Relaxed structures from a DFT study of Si substituting for Ni at the Σ3 (111)[1-10] symmetric tilt grain boundary in fluorite NiSi2

They can include metastable forms and reference structures, such as a clean host or a free molecule. Learned potentials proposed many of the starting structures, and made any amorphous part.

A periodic cell (69 Ni and 141 Si atoms), relaxed in r2SCAN with the first 14 atoms held:
210
Lattice="9.5214 -3.2983 0 7.6171 6.5966 0 0 0 32.7343" pbc="T T T"
Si 1.904 0 1.201
Si 5.713 0 1.201
Si 9.521 0 1.201
Si 3.809 3.298 1.201
Si 7.617 3.298 1.201
Si 11.426 3.298 1.201
Si 15.234 3.298 1.201
Si 1.904 0 31.534
Si 5.713 0 31.534
Si 9.521 0 31.534
Si 3.809 3.298 31.534
Si 7.617 3.298 31.534
Si 11.426 3.298 31.534
Si 15.234 3.298 31.534
Ni 3.807 -1.098 2.074
Ni 7.617 -1.098 2.075
Ni 11.426 -1.096 2.075
Ni 5.714 2.199 2.075
Ni 9.522 2.201 2.077
Ni 13.33 2.2 2.074
Ni 7.618 5.499 2.073
Si 9.522 -2.197 2.65
Si 3.809 1.101 2.648
Si 5.714 4.399 2.649
Si 13.33 4.399 2.649
Si 7.619 1.101 2.654
Si 11.426 1.102 2.655
Si 9.521 4.399 2.653
Si 3.808 -1.107 4.302
Si 7.621 -1.104 4.303
Si 11.427 -1.1 4.303
Si 5.718 2.191 4.303
Si 9.524 2.195 4.306
Si 13.332 2.194 4.302
Si 7.619 5.492 4.301
Ni 9.526 -2.204 5.099
Ni 3.81 1.093 5.093
Ni 7.624 1.093 5.108
Ni 11.429 1.1 5.111
Ni 5.716 4.39 5.097
Ni 9.521 4.393 5.108
Ni 13.333 4.393 5.097
Si 1.908 -0.004 5.824
Si 5.714 -0.005 5.818
Si 9.528 -0.008 5.827
Si 3.812 3.29 5.819
Si 7.617 3.292 5.827
Si 11.429 3.299 5.828
Si 15.238 3.291 5.815
Si 9.531 -2.212 7.401
Si 3.813 1.088 7.396
Si 7.63 1.085 7.409
Si 11.434 1.098 7.411
Si 5.716 4.385 7.399
Si 9.519 4.388 7.409
Si 13.337 4.391 7.399
Ni 1.912 -0.011 8.177
Ni 5.72 -0.009 8.163
Ni 9.542 -0.02 8.179
Ni 3.815 3.284 8.164
Ni 7.611 3.283 8.181
Ni 11.431 3.31 8.181
Ni 15.243 3.285 8.162
Si 7.624 -1.112 8.92
Si 5.71 2.181 8.949
Si 9.528 2.189 8.917
Si 13.337 2.188 8.916
Si 7.625 5.487 8.934
Si 3.819 -1.09 8.958
Si 11.447 -1.117 8.953
Si 1.91 -0.01 10.518
Si 5.723 -0.016 10.502
Si 9.543 -0.029 10.516
Si 3.827 3.278 10.502
Si 7.612 3.277 10.519
Si 11.43 3.317 10.517
Si 15.244 3.28 10.5
Ni 7.631 -1.123 11.219
Ni 9.528 2.184 11.21
Ni 13.332 2.193 11.21
Ni 7.615 5.476 11.243
Ni 3.816 -1.072 11.289
Ni 11.465 -1.124 11.28
Ni 5.704 2.164 11.273
Si 9.533 -2.215 12.023
Si 7.632 1.077 12.012
Si 11.431 1.093 11.981
Si 5.712 4.381 12.017
Si 9.53 4.383 12.02
Si 13.339 4.384 12.011
Si 3.83 1.094 12.21
Si 7.626 -1.145 13.633
Si 9.51 2.195 13.59
Si 13.351 2.199 13.6
Si 11.576 -1.237 13.727
Si 5.677 2.099 13.718
Si 7.613 5.454 13.688
Si 3.814 -0.928 13.757
Ni 11.426 1.064 14.221
Ni 13.323 4.383 14.249
Ni 9.56 -2.219 14.261
Ni 7.649 1.074 14.251
Ni 5.689 4.354 14.255
Ni 9.552 4.372 14.255
Si 9.462 -0.059 15.121
Si 5.762 -0.026 15.134
Si 3.844 3.219 15.086
Si 7.632 3.282 15.138
Si 15.241 3.276 15.145
Si 11.44 3.357 15.105
Si 1.873 -0.064 15.151
Si 11.408 1.133 16.356
Si 3.868 3.237 17.542
Si 1.912 -0.01 17.562
Si 5.698 -0.003 17.551
Si 9.447 -0.049 17.582
Si 7.608 3.285 17.555
Si 15.226 3.292 17.56
Si 11.416 3.37 17.585
Ni 9.524 -2.205 18.437
Ni 3.8 1.11 18.44
Ni 7.623 1.078 18.446
Ni 5.683 4.379 18.428
Ni 9.522 4.379 18.441
Ni 13.303 4.383 18.443
Ni 11.422 1.079 18.483
Si 7.604 5.479 19.008
Si 3.796 -1.074 19.073
Si 7.586 -1.132 19.064
Si 11.417 -1.141 19.11
Si 5.732 2.175 19.065
Si 9.488 2.202 19.107
Si 13.345 2.204 19.106
Si 9.515 -2.209 20.681
Si 3.806 1.098 20.689
Si 7.614 1.083 20.691
Si 11.423 1.087 20.727
Si 5.702 4.383 20.675
Si 9.518 4.389 20.683
Si 13.318 4.388 20.69
Ni 3.802 -1.099 21.489
Ni 7.608 -1.116 21.487
Ni 11.421 -1.109 21.501
Ni 5.714 2.186 21.488
Ni 9.519 2.186 21.496
Ni 13.322 2.189 21.499
Ni 7.608 5.484 21.461
Si 1.893 -0.012 22.218
Si 5.71 -0.01 22.225
Si 9.509 -0.017 22.228
Si 3.814 3.285 22.229
Si 7.614 3.292 22.216
Si 11.42 3.301 22.229
Si 15.233 3.284 22.218
Si 3.804 -1.104 23.8
Si 7.612 -1.11 23.799
Si 11.422 -1.108 23.806
Si 5.71 2.19 23.8
Si 9.518 2.19 23.803
Si 13.326 2.191 23.805
Si 7.611 5.488 23.784
Ni 1.894 -0.011 24.559
Ni 5.709 -0.008 24.565
Ni 9.514 -0.009 24.567
Ni 3.806 3.289 24.567
Ni 7.613 3.293 24.557
Ni 11.42 3.294 24.567
Ni 15.232 3.287 24.561
Si 9.515 -2.208 25.33
Si 3.801 1.089 25.328
Si 7.612 1.094 25.329
Si 11.42 1.092 25.328
Si 5.71 4.389 25.33
Si 9.515 4.391 25.33
Si 13.327 4.389 25.33
Si 1.896 -0.007 26.911
Si 5.707 -0.006 26.914
Si 9.514 -0.006 26.914
Si 3.804 3.292 26.915
Si 7.612 3.293 26.91
Si 11.42 3.294 26.914
Si 15.229 3.291 26.912
Ni 9.515 -2.205 27.633
Ni 3.801 1.092 27.63
Ni 7.611 1.096 27.632
Ni 11.42 1.094 27.63
Ni 5.709 4.391 27.632
Ni 9.515 4.393 27.632
Ni 13.326 4.392 27.632
Si 3.804 -1.106 28.43
Si 7.612 -1.104 28.431
Si 11.42 -1.105 28.43
Si 5.706 2.192 28.43
Si 9.516 2.194 28.43
Si 13.325 2.193 28.43
Si 7.611 5.492 28.432
Si 9.52 -2.198 30.084
Si 3.807 1.101 30.083
Si 7.616 1.101 30.083
Si 11.424 1.1 30.084
Si 5.712 4.399 30.085
Si 9.52 4.399 30.085
Si 13.328 4.399 30.084
Ni 3.808 -1.098 30.658
Ni 7.616 -1.098 30.658
Ni 11.425 -1.098 30.657
Ni 5.712 2.199 30.658
Ni 9.52 2.2 30.658
Ni 13.329 2.2 30.657
Ni 7.616 5.498 30.66

A periodic cell (70 Ni and 140 Si atoms), relaxed in r2SCAN with the first 14 atoms held:
210
Lattice="9.5214 -3.2983 0 7.6171 6.5966 0 0 0 32.7343" pbc="T T T"
Si 1.904 0 1.201
Si 5.713 0 1.201
Si 9.521 0 1.201
Si 3.809 3.298 1.201
Si 7.617 3.298 1.201
Si 11.426 3.298 1.201
Si 15.234 3.298 1.201
Si 1.904 0 31.534
Si 5.713 0 31.534
Si 9.521 0 31.534
Si 3.809 3.298 31.534
Si 7.617 3.298 31.534
Si 11.426 3.298 31.534
Si 15.234 3.298 31.534
Ni 3.807 -1.1 2.083
Ni 7.616 -1.098 2.083
Ni 11.426 -1.095 2.084
Ni 5.712 2.2 2.078
Ni 9.52 2.2 2.081
Ni 13.329 2.2 2.08
Ni 7.618 5.499 2.076
Si 9.521 -2.198 2.658
Si 3.808 1.1 2.656
Si 7.617 1.102 2.66
Si 11.425 1.104 2.661
Si 5.713 4.4 2.654
Si 9.52 4.398 2.662
Si 13.329 4.399 2.66
Si 3.808 -1.106 4.314
Si 7.618 -1.1 4.313
Si 11.428 -1.096 4.315
Si 5.714 2.196 4.309
Si 9.524 2.196 4.312
Si 13.333 2.198 4.311
Si 7.623 5.496 4.307
Ni 9.525 -2.201 5.107
Ni 3.81 1.094 5.105
Ni 7.618 1.102 5.113
Ni 11.43 1.107 5.124
Ni 5.72 4.398 5.102
Ni 9.519 4.391 5.121
Ni 13.333 4.395 5.114
Si 1.907 -0.004 5.835
Si 5.715 -0.002 5.837
Si 9.522 -0.001 5.831
Si 3.817 3.295 5.827
Si 7.614 3.297 5.849
Si 15.238 3.296 5.834
Si 11.428 3.304 5.85
Si 9.527 -2.202 7.413
Si 3.811 1.089 7.412
Si 7.617 1.099 7.419
Si 11.432 1.109 7.429
Si 5.715 4.397 7.41
Si 9.513 4.387 7.428
Si 13.336 4.396 7.42
Ni 1.905 -0.013 8.178
Ni 5.719 -0.003 8.182
Ni 9.525 -0.002 8.172
Ni 3.819 3.292 8.164
Ni 7.597 3.293 8.217
Ni 11.43 3.319 8.212
Ni 15.244 3.294 8.184
Si 11.436 -1.108 8.933
Si 9.521 2.196 8.94
Si 13.34 2.191 8.938
Si 3.813 -1.075 8.996
Si 7.624 -1.101 8.952
Si 5.695 2.181 8.991
Si 7.624 5.501 8.976
Si 1.907 0.002 10.537
Si 5.719 -0.005 10.535
Si 9.533 -0.01 10.518
Si 3.821 3.285 10.517
Si 15.263 3.298 10.535
Si 7.594 3.287 10.558
Si 11.43 3.321 10.558
Ni 11.44 -1.101 11.192
Ni 9.518 2.201 11.228
Ni 13.342 2.201 11.225
Ni 7.646 -1.113 11.252
Ni 3.817 -1.041 11.328
Ni 5.678 2.16 11.326
Ni 7.619 5.491 11.295
Si 7.633 1.084 12.031
Si 11.434 1.053 12.008
Si 5.709 4.385 12.048
Si 9.536 4.398 12.045
Si 13.343 4.394 12.026
Si 9.609 -2.173 12.107
Si 3.694 1.172 12.366
Si 9.516 2.246 13.606
Si 13.363 2.199 13.609
Si 7.599 -1.151 13.661
Si 3.815 -0.983 13.75
Si 5.729 2.054 13.733
Si 7.563 5.414 13.748
Ni 11.572 -1.27 13.784
Ni 11.421 1.201 14.216
Ni 9.412 -2.306 14.32
Ni 7.714 1.06 14.264
Ni 5.646 4.266 14.289
Ni 9.54 4.42 14.281
Ni 13.304 4.375 14.258
Si 3.706 3.119 14.944
Si 9.599 -0.123 15.006
Si 1.895 0.095 15.047
Si 5.785 -0.042 15.108
Si 15.17 3.216 15.147
Si 7.65 3.264 15.139
Si 11.424 3.364 15.113
Si 11.449 1.062 16.331
Si 9.455 -0.077 17.493
Si 1.92 -0.029 17.484
Si 5.716 -0.02 17.519
Si 3.896 3.217 17.459
Si 7.621 3.272 17.538
Si 15.223 3.27 17.542
Si 11.423 3.351 17.567
Ni 9.531 -2.222 18.395
Ni 3.814 1.097 18.388
Ni 7.645 1.058 18.408
Ni 5.691 4.357 18.403
Ni 9.527 4.372 18.42
Ni 13.315 4.373 18.427
Ni 11.429 1.071 18.458
Si 3.801 -1.085 19.031
Si 7.604 -1.146 19.035
Si 5.746 2.153 19.029
Si 7.612 5.469 18.978
Si 11.427 -1.158 19.058
Si 9.502 2.189 19.073
Si 13.354 2.186 19.079
Si 9.526 -2.221 20.643
Si 3.814 1.086 20.645
Si 5.711 4.371 20.649
Si 7.627 1.068 20.656
Si 11.432 1.074 20.699
Si 9.524 4.378 20.66
Si 13.329 4.377 20.669
Ni 7.614 5.475 21.44
Ni 3.81 -1.109 21.46
Ni 7.621 -1.128 21.465
Ni 11.431 -1.124 21.468
Ni 5.724 2.17 21.456
Ni 9.527 2.175 21.472
Ni 13.332 2.178 21.479
Si 1.9 -0.023 22.192
Si 5.719 -0.023 22.198
Si 9.521 -0.029 22.202
Si 3.823 3.27 22.2
Si 7.622 3.28 22.189
Si 11.428 3.29 22.202
Si 15.241 3.273 22.196
Si 3.811 -1.112 23.775
Si 7.62 -1.119 23.777
Si 11.429 -1.119 23.778
Si 5.718 2.179 23.773
Si 9.525 2.18 23.78
Si 13.333 2.182 23.784
Si 7.618 5.48 23.763
Ni 1.902 -0.019 24.539
Ni 5.716 -0.018 24.544
Ni 9.523 -0.019 24.546
Ni 3.813 3.278 24.544
Ni 7.619 3.283 24.536
Ni 11.427 3.286 24.545
Ni 15.238 3.28 24.543
Si 9.521 -2.216 25.314
Si 3.808 1.08 25.311
Si 7.619 1.084 25.311
Si 11.428 1.084 25.31
Si 5.715 4.38 25.311
Si 9.52 4.382 25.312
Si 13.332 4.381 25.313
Si 1.901 -0.012 26.894
Si 5.711 -0.012 26.897
Si 9.519 -0.013 26.897
Si 3.808 3.285 26.896
Si 7.615 3.287 26.893
Si 11.424 3.288 26.896
Si 15.233 3.285 26.897
Ni 9.519 -2.21 27.619
Ni 3.805 1.087 27.616
Ni 7.616 1.09 27.616
Ni 11.425 1.089 27.614
Ni 5.712 4.385 27.616
Ni 9.519 4.387 27.617
Ni 13.329 4.386 27.618
Si 3.807 -1.111 28.42
Si 7.615 -1.109 28.421
Si 11.423 -1.11 28.42
Si 5.71 2.187 28.42
Si 9.52 2.188 28.42
Si 13.329 2.187 28.42
Si 7.614 5.486 28.422
Si 9.521 -2.198 30.075
Si 3.808 1.1 30.074
Si 7.617 1.1 30.073
Si 11.425 1.1 30.075
Si 5.713 4.399 30.075
Si 9.521 4.399 30.075
Si 13.329 4.398 30.074
Ni 5.712 2.199 30.65
Ni 3.808 -1.099 30.651
Ni 7.616 -1.099 30.651
Ni 11.425 -1.099 30.651
Ni 9.521 2.2 30.65
Ni 13.33 2.199 30.651
Ni 7.616 5.498 30.653

A periodic cell (69 Ni and 141 Si atoms), relaxed in r2SCAN with the first 14 atoms held:
210
Lattice="9.5214 -3.2983 0 7.6171 6.5966 0 0 0 32.7343" pbc="T T T"
Si 1.904 0 1.201
Si 5.713 0 1.201
Si 9.521 0 1.201
Si 3.809 3.298 1.201
Si 7.617 3.298 1.201
Si 11.426 3.298 1.201
Si 15.234 3.298 1.201
Si 1.904 0 31.534
Si 5.713 0 31.534
Si 9.521 0 31.534
Si 3.809 3.298 31.534
Si 7.617 3.298 31.534
Si 11.426 3.298 31.534
Si 15.234 3.298 31.534
Ni 3.807 -1.1 2.078
Ni 7.616 -1.098 2.076
Ni 11.424 -1.097 2.079
Ni 5.714 2.2 2.079
Ni 9.52 2.2 2.074
Ni 13.329 2.199 2.075
Ni 7.617 5.499 2.076
Si 3.808 1.101 2.645
Si 9.52 -2.197 2.651
Si 7.618 1.101 2.654
Si 11.424 1.103 2.653
Si 5.712 4.399 2.652
Si 9.519 4.398 2.652
Si 13.329 4.399 2.651
Si 3.804 -1.107 4.306
Si 7.614 -1.106 4.304
Si 11.423 -1.101 4.307
Si 5.715 2.192 4.307
Si 9.519 2.193 4.303
Si 13.33 2.192 4.303
Si 7.615 5.493 4.304
Ni 9.518 -2.202 5.102
Ni 3.807 1.094 5.097
Ni 7.622 1.091 5.109
Ni 11.423 1.101 5.108
Ni 5.714 4.392 5.101
Ni 9.515 4.389 5.107
Ni 13.327 4.39 5.101
Si 1.902 -0.006 5.817
Si 5.712 -0.007 5.817
Si 9.524 -0.006 5.832
Si 3.806 3.293 5.817
Si 7.613 3.289 5.831
Si 11.423 3.297 5.831
Si 15.232 3.292 5.821
Si 9.52 -2.209 7.404
Si 3.807 1.089 7.398
Si 7.625 1.083 7.411
Si 11.425 1.099 7.41
Si 5.712 4.386 7.403
Si 9.511 4.382 7.409
Si 13.328 4.388 7.403
Ni 1.902 -0.014 8.158
Ni 5.715 -0.011 8.158
Ni 9.535 -0.016 8.19
Ni 3.805 3.29 8.158
Ni 7.606 3.277 8.188
Ni 11.42 3.302 8.189
Ni 15.233 3.287 8.17
Si 3.809 -1.092 8.947
Si 7.618 -1.108 8.93
Si 11.441 -1.121 8.948
Si 5.697 2.18 8.945
Si 9.521 2.188 8.944
Si 13.327 2.187 8.93
Si 7.618 5.484 8.929
Si 1.892 -0.024 10.497
Si 5.725 -0.019 10.496
Si 9.538 -0.016 10.527
Si 13.326 -0.001 10.495
Si 7.606 3.269 10.525
Si 11.417 3.299 10.526
Si 15.232 3.284 10.507
Ni 7.626 -1.115 11.238
Ni 13.322 2.194 11.238
Ni 7.607 5.472 11.238
Ni 3.808 -1.081 11.266
Ni 11.452 -1.133 11.267
Ni 5.681 2.168 11.262
Ni 9.519 2.183 11.258
Si 9.515 -2.225 12.03
Si 7.62 1.079 12.039
Si 11.424 1.092 12.04
Si 5.701 4.39 12.03
Si 9.511 4.379 12.039
Si 13.339 4.385 12.031
Si 3.807 1.085 12.164
Si 3.807 -1.192 13.635
Si 11.355 -1.077 13.635
Si 5.777 2.224 13.632
Si 7.649 -1.126 13.657
Si 9.518 2.184 13.712
Si 13.318 2.22 13.656
Si 7.586 5.456 13.657
Ni 9.536 -2.234 14.276
Ni 7.6 1.084 14.282
Ni 11.431 1.073 14.283
Ni 5.684 4.378 14.276
Ni 9.525 4.396 14.282
Ni 13.336 4.408 14.276
Si 3.811 1.087 14.699
Si 9.494 -0.01 15.185
Si 7.631 3.305 15.185
Si 11.433 3.261 15.186
Si 15.233 3.283 15.176
Si 1.752 -0.107 15.274
Si 5.868 -0.099 15.278
Si 13.324 0.165 15.277
Si 1.906 -0.014 17.645
Si 5.717 -0.014 17.646
Si 9.523 -0.015 17.59
Si 3.81 3.287 17.646
Si 7.617 3.287 17.591
Si 11.43 3.287 17.59
Si 15.236 3.285 17.584
Ni 9.524 -2.212 18.466
Ni 3.81 1.085 18.466
Ni 7.618 1.088 18.465
Ni 11.425 1.084 18.465
Ni 5.715 4.383 18.467
Ni 9.525 4.383 18.464
Ni 13.331 4.383 18.467
Si 9.523 2.184 19.046
Si 3.81 -1.12 19.064
Si 7.622 -1.116 19.056
Si 11.422 -1.111 19.065
Si 5.719 2.188 19.065
Si 13.331 2.188 19.057
Si 7.615 5.481 19.056
Si 9.523 -2.211 20.699
Si 3.811 1.089 20.701
Si 7.622 1.088 20.698
Si 11.428 1.091 20.698
Si 5.714 4.388 20.7
Si 9.522 4.386 20.698
Si 13.334 4.387 20.7
Ni 3.811 -1.111 21.493
Ni 7.62 -1.111 21.493
Ni 11.428 -1.11 21.494
Ni 5.715 2.188 21.494
Ni 9.524 2.188 21.492
Ni 13.332 2.188 21.494
Ni 7.619 5.486 21.493
Si 1.907 -0.011 22.22
Si 5.716 -0.011 22.221
Si 9.525 -0.01 22.221
Si 3.811 3.288 22.221
Si 7.62 3.287 22.221
Si 11.428 3.288 22.221
Si 15.237 3.288 22.224
Si 3.81 -1.107 23.801
Si 7.619 -1.108 23.8
Si 11.427 -1.107 23.802
Si 5.714 2.191 23.802
Si 9.523 2.191 23.8
Si 13.331 2.191 23.801
Si 7.618 5.489 23.8
Ni 1.904 -0.008 24.565
Ni 5.713 -0.009 24.565
Ni 9.521 -0.008 24.565
Ni 3.808 3.291 24.565
Ni 7.617 3.29 24.565
Ni 11.426 3.29 24.565
Ni 15.234 3.291 24.567
Si 9.521 -2.206 25.331
Si 3.807 1.092 25.33
Si 7.616 1.092 25.331
Si 11.424 1.092 25.331
Si 5.712 4.39 25.331
Si 9.52 4.39 25.331
Si 13.329 4.39 25.331
Si 1.901 -0.005 26.913
Si 5.71 -0.006 26.913
Si 9.519 -0.005 26.913
Si 3.806 3.293 26.913
Si 7.614 3.292 26.914
Si 11.423 3.293 26.914
Si 15.231 3.293 26.914
Ni 9.519 -2.203 27.634
Ni 3.806 1.094 27.633
Ni 7.614 1.094 27.634
Ni 11.423 1.094 27.634
Ni 5.71 4.392 27.634
Ni 9.519 4.393 27.634
Ni 13.327 4.393 27.635
Si 3.806 -1.104 28.432
Si 7.614 -1.104 28.431
Si 11.423 -1.104 28.432
Si 5.71 2.193 28.431
Si 9.518 2.194 28.431
Si 13.327 2.194 28.431
Si 7.615 5.492 28.431
Si 9.521 -2.197 30.085
Si 3.808 1.101 30.085
Si 7.617 1.101 30.085
Si 11.426 1.101 30.085
Si 5.713 4.399 30.086
Si 9.521 4.399 30.085
Si 13.33 4.399 30.085
Ni 3.808 -1.098 30.659
Ni 7.617 -1.098 30.659
Ni 11.425 -1.098 30.659
Ni 5.713 2.2 30.659
Ni 9.521 2.2 30.659
Ni 13.33 2.2 30.659
Ni 7.617 5.498 30.659

A slab (69 Ni and 141 Si atoms), relaxed in r2SCAN with the first 14 atoms held:
210
Lattice="9.5214 -3.2983 0 7.6171 6.5966 0 0 0 43.03" pbc="T T F"
Si 1.901 0.006 20.323
Si 5.709 0.006 20.323
Si 9.518 0.006 20.323
Si 13.326 0.006 20.323
Si 7.613 3.304 20.323
Si 11.422 3.304 20.323
Si 15.231 3.304 20.323
Si 1.901 0.006 22.709
Si 5.709 0.006 22.709
Si 9.518 0.006 22.709
Si 13.326 0.006 22.709
Si 7.613 3.304 22.709
Si 11.422 3.304 22.709
Si 15.231 3.304 22.709
Si 1.92 0.016 6.49
Si 5.729 0.016 6.49
Si 9.537 0.016 6.49
Si 13.346 0.016 6.49
Si 7.633 3.314 6.49
Si 11.441 3.314 6.49
Si 15.25 3.314 6.49
Ni 9.536 -2.182 7.197
Ni 3.823 1.117 7.197
Ni 7.631 1.117 7.197
Ni 11.44 1.117 7.197
Ni 5.727 4.415 7.197
Ni 9.536 4.415 7.197
Ni 13.344 4.415 7.197
Si 3.823 -1.082 7.888
Si 7.632 -1.082 7.888
Si 11.44 -1.082 7.888
Si 5.727 2.217 7.888
Si 9.536 2.217 7.888
Si 13.345 2.217 7.888
Si 7.632 5.515 7.888
Si 9.533 -2.186 9.477
Si 3.821 1.113 9.477
Si 7.629 1.113 9.477
Si 11.438 1.113 9.477
Si 5.725 4.411 9.477
Si 9.533 4.411 9.477
Si 13.342 4.411 9.477
Ni 3.82 -1.086 10.259
Ni 7.629 -1.086 10.259
Ni 11.437 -1.086 10.259
Ni 5.725 2.212 10.259
Ni 9.533 2.212 10.259
Ni 13.342 2.212 10.259
Ni 7.629 5.51 10.259
Si 1.915 0.013 11.03
Si 5.723 0.013 11.03
Si 9.532 0.013 11.03
Si 13.341 0.013 11.03
Si 7.628 3.311 11.03
Si 11.436 3.311 11.03
Si 15.245 3.311 11.03
Si 3.814 -1.089 12.582
Si 7.622 -1.089 12.582
Si 11.431 -1.089 12.582
Si 5.718 2.209 12.582
Si 9.527 2.209 12.582
Si 13.335 2.209 12.582
Si 7.622 5.507 12.582
Ni 1.909 0.011 13.361
Ni 5.718 0.011 13.361
Ni 9.526 0.011 13.361
Ni 13.335 0.011 13.361
Ni 7.622 3.31 13.361
Ni 11.431 3.31 13.361
Ni 15.239 3.31 13.361
Si 9.526 -2.188 14.131
Si 3.813 1.111 14.131
Si 7.621 1.111 14.131
Si 11.43 1.111 14.131
Si 5.717 4.409 14.131
Si 9.526 4.409 14.131
Si 13.334 4.409 14.131
Si 1.903 0.008 15.705
Si 5.711 0.008 15.706
Si 9.52 0.008 15.706
Si 13.329 0.008 15.706
Si 7.616 3.306 15.706
Si 11.424 3.306 15.706
Si 15.233 3.306 15.705
Ni 9.519 -2.191 16.434
Ni 3.806 1.107 16.434
Ni 7.615 1.107 16.434
Ni 11.424 1.107 16.434
Ni 5.711 4.406 16.434
Ni 9.519 4.406 16.434
Ni 13.328 4.406 16.434
Si 3.807 -1.091 17.224
Si 7.615 -1.091 17.224
Si 11.424 -1.091 17.224
Si 5.711 2.208 17.224
Si 9.52 2.208 17.224
Si 13.328 2.208 17.224
Si 7.615 5.506 17.224
Si 9.518 -2.196 18.884
Si 3.805 1.103 18.884
Si 7.614 1.103 18.884
Si 11.423 1.103 18.884
Si 5.71 4.401 18.884
Si 9.518 4.401 18.884
Si 13.327 4.401 18.884
Ni 3.806 -1.096 19.45
Ni 7.614 -1.096 19.449
Ni 11.423 -1.095 19.45
Ni 5.71 2.203 19.45
Ni 9.518 2.203 19.449
Ni 13.327 2.203 19.449
Ni 7.614 5.501 19.449
Ni 3.806 -1.095 23.585
Ni 7.615 -1.096 23.584
Ni 11.423 -1.096 23.585
Ni 5.71 2.203 23.585
Ni 9.519 2.203 23.584
Ni 13.328 2.203 23.585
Ni 7.615 5.501 23.584
Si 3.806 1.103 24.149
Si 7.615 1.102 24.148
Si 11.423 1.103 24.149
Si 9.519 4.401 24.149
Si 9.519 -2.196 24.151
Si 5.711 4.401 24.15
Si 13.328 4.401 24.151
Si 3.806 -1.089 25.811
Si 7.612 -1.089 25.81
Si 11.423 -1.088 25.811
Si 5.71 2.209 25.811
Si 9.519 2.21 25.81
Si 13.329 2.208 25.811
Si 7.614 5.51 25.81
Ni 9.516 -2.187 26.603
Ni 3.805 1.109 26.602
Ni 7.616 1.108 26.599
Ni 11.423 1.111 26.6
Ni 5.713 4.408 26.603
Ni 9.517 4.407 26.6
Ni 13.326 4.405 26.604
Si 1.901 0.01 27.324
Si 5.711 0.01 27.325
Si 9.521 0.011 27.33
Si 13.328 0.011 27.324
Si 7.616 3.307 27.33
Si 11.422 3.309 27.33
Si 15.232 3.308 27.331
Si 9.521 -2.183 28.905
Si 3.81 1.113 28.904
Si 7.622 1.111 28.904
Si 11.429 1.116 28.904
Si 5.718 4.412 28.907
Si 9.52 4.41 28.904
Si 13.331 4.409 28.906
Ni 1.902 0.012 29.664
Ni 5.718 0.011 29.665
Ni 9.53 0.016 29.676
Ni 13.334 0.018 29.665
Ni 7.62 3.306 29.677
Ni 11.423 3.315 29.676
Ni 15.237 3.312 29.679
Si 3.81 -1.079 30.452
Si 7.623 -1.084 30.452
Si 11.436 -1.091 30.452
Si 5.709 2.206 30.453
Si 9.524 2.211 30.461
Si 13.328 2.213 30.451
Si 7.62 5.505 30.451
Si 1.909 0.016 32.001
Si 5.719 0.011 32.002
Si 9.535 0.013 32.013
Si 13.34 0.015 32.002
Si 7.62 3.308 32.013
Si 11.43 3.319 32.013
Si 15.241 3.313 32.014
Ni 3.813 -1.07 32.766
Ni 7.635 -1.084 32.764
Ni 11.448 -1.09 32.766
Ni 5.71 2.203 32.767
Ni 9.529 2.213 32.782
Ni 13.332 2.222 32.763
Ni 7.62 5.503 32.763
Si 9.532 -2.188 33.552
Si 7.621 1.115 33.56
Si 11.433 1.109 33.559
Si 5.716 4.411 33.552
Si 9.533 4.414 33.559
Si 13.338 4.416 33.552
Si 3.815 1.114 33.711
Si 11.515 -1.13 35.128
Si 3.82 -0.983 35.13
Si 5.637 2.172 35.129
Si 7.66 -1.085 35.156
Si 9.528 2.217 35.162
Si 13.323 2.25 35.156
Si 7.604 5.487 35.155
Ni 9.582 -2.212 35.834
Ni 7.587 1.128 35.843
Ni 11.44 1.081 35.841
Ni 5.666 4.387 35.833
Ni 9.556 4.442 35.842
Ni 13.339 4.477 35.834
Si 7.627 3.343 36.55
Si 9.504 0.004 36.552
Si 2.078 0.105 36.57
Si 5.562 0.114 36.575
Si 3.81 3.122 36.57
Si 11.456 3.299 36.551
Si 15.242 3.315 36.572
Si 3.815 1.114 37.909
